Relaxed crystal structures

BaHfCo4P4 (P4/mmm), relaxed in r2SCAN:
{"group": "P4/mmm", "cell": {"a": 3.74, "c": 10.796}, "sites": [["Hf", "1a", 0, 0, 0], ["Ba", "1d", 0.5, 0.5, 0.5], ["Co", "4i", 0, 0.5, 0.207], ["P", "2h", 0.5, 0.5, 0.1053], ["P", "2g", 0, 0, 0.3171]]}

BaHfCo4Si4 (P4/mmm), relaxed in r2SCAN:
{"group": "P4/mmm", "cell": {"a": 3.787, "c": 10.956}, "sites": [["Hf", "1a", 0, 0, 0], ["Ba", "1d", 0.5, 0.5, 0.5], ["Co", "4i", 0, 0.5, 0.2122], ["Si", "2h", 0.5, 0.5, 0.1066], ["Si", "2g", 0, 0, 0.3181]]}

Sr2HfCo4Si4 (I4/mmm), relaxed in r2SCAN:
{"group": "I4/mmm", "cell": {"a": 3.79, "c": 27.717}, "sites": [["Hf", "2a", 0, 0, 0], ["Sr", "4e", 0, 0, 0.3165], ["Co", "8g", 0, 0.5, 0.084], ["Si", "4e", 0, 0, 0.4578], ["Si", "4e", 0, 0, 0.127]]}

Mg2HfCo4B4 (I4/mmm), relaxed in r2SCAN:
{"group": "I4/mmm", "cell": {"a": 3.485, "c": 19.564}, "sites": [["Hf", "2a", 0, 0, 0], ["Mg", "4e", 0, 0, 0.2949], ["Co", "8g", 0, 0.5, 0.1063], ["B", "4e", 0, 0, 0.4502], ["B", "4e", 0, 0, 0.1572]]}

Mg2HfCo4Si4 (I4/mmm), relaxed in PBEsol:
{"group": "I4/mmm", "cell": {"a": 3.722, "c": 21.691}, "sites": [["Hf", "2a", 0, 0, 0], ["Mg", "4e", 0, 0, 0.2972], ["Co", "8g", 0, 0.5, 0.1094], ["Si", "4e", 0, 0, 0.4465], ["Si", "4e", 0, 0, 0.1685]]}
